Relaxed crystal structures

KMnCl2F2 (C2/m), relaxed in r2SCAN:
{"group": "C2/m", "cell": {"a": 9.787, "b": 7.242, "c": 3.719, "beta": 110.05}, "sites": [["K", "2a", 0, 0, 0], ["Mn", "2d", 0, 0.5, 0.5], ["Cl", "4i", 0.3178, 0, 0.7673], ["F", "4h", 0, 0.2506, 0.5]]}

NaMnF4 (I41md), relaxed in r2SCAN:
{"group": "I4_1md", "cell": {"a": 6.959, "c": 6.457}, "sites": [["Mn", "4a", 0, 0, 0], ["Na", "4a", 0, 0, 0.5111], ["F", "8b", 0, 0.1824, 0.2137], ["F", "8b", 0, 0.1845, 0.8]]}

KMnF4 (Fdd2), relaxed in r2SCAN:
{"group": "Fdd2", "cell": {"a": 7.743, "b": 12.148, "c": 7.266}, "sites": [["Mn", "8a", 0, 0, 0], ["K", "8a", 0, 0, 0.5036], ["F", "16b", 0.0906, 0.0891, 0.1835], ["F", "16b", 0.1463, 0.0563, 0.8288]]}
